Relaxed point defects in BaNiO2 (Cmcm)

Each is one defect in a periodic cell, named by the atoms that it adds and removes. Nearby atoms may have rearranged, and its site needn't be the most stable one. Unless it was free, the lattice is the bulk crystal's, which may come from another functional.

One interstitial Br atom (Ba16BrNi16O32, net moment 3 μB), relaxed in r2SCAN+U with the lattice free:
65
Lattice="-5.808 -9.2786 0.0029 -5.8073 9.279 -0.0017 5.8067 0.0013 -9.6587" pbc="T T T"
Ni -2.921 -4.619 -9.645
Ni -2.921 4.574 -9.528
Ba -0.098 -6.095 -8.531
O -1.66 -3.874 -8.458
O 1.215 0.687 -8.48
O 4.558 0.687 -8.481
Ba 0.063 3.184 -8.533
O 1.625 5.405 -8.461
Ba -2.921 -1.408 -8.424
O -4.524 0.751 -8.421
O -1.318 0.751 -8.422
O 1.637 -4.055 -8.264
O -1.671 5.224 -8.266
Ba 2.887 -1.398 -7.989
Ni -2.921 -4.626 -7.268
Ni -5.804 -0.018 -7.274
Ni -0.038 -0.019 -7.274
Ni -2.921 4.518 -7.099
O -4.176 -5.399 -6.101
O -1.666 -5.399 -6.101
O -4.554 -0.751 -6.063
O -1.287 -0.751 -6.063
O -7.076 -0.745 -6.062
O 1.235 -0.746 -6.063
Ba -2.921 1.46 -6.077
Ba -5.802 -3.263 -6.011
Ba -0.04 -3.263 -6.012
Ba -2.921 -7.791 -5.918
O -4.178 3.876 -5.865
O -1.663 3.876 -5.866
Ni -2.921 -4.698 -4.878
Ni -5.834 0.014 -4.881
Ni -0.007 0.014 -4.882
Ni -2.92 4.679 -4.723
Ba -2.921 -1.401 -3.971
O -4.238 -3.93 -3.791
O -1.603 -3.93 -3.791
O -7.127 0.804 -3.754
O 1.286 0.803 -3.755
O -4.592 0.758 -3.69
O -1.249 0.758 -3.691
Ba -5.777 3.215 -3.587
Ba -0.063 3.215 -3.587
Ba -2.92 7.926 -3.567
O -4.179 5.429 -3.538
O -1.662 5.429 -3.539
Ni -5.902 0.114 -2.485
Ni 0.061 0.113 -2.486
Ni -2.921 -4.647 -2.439
Ni -2.92 4.661 -2.361
Ba -5.971 -3.13 -1.265
O -10.299 -0.654 -1.269
O -7.156 -0.654 -1.269
O -4.703 -0.52 -1.288
O -1.138 -0.52 -1.288
Ba -5.677 6.148 -1.268
O -7.472 -5.364 -1.179
Ba -2.92 1.358 -1.183
O -4.176 3.914 -1.181
Br -2.92 -2.608 -1.123
Ba -8.728 1.466 -1.102
O -4.238 -5.441 -1.043
O -7.41 3.837 -1.045
Ni -5.754 -9.219 -0.034
Ni -5.895 0.06 -0.037
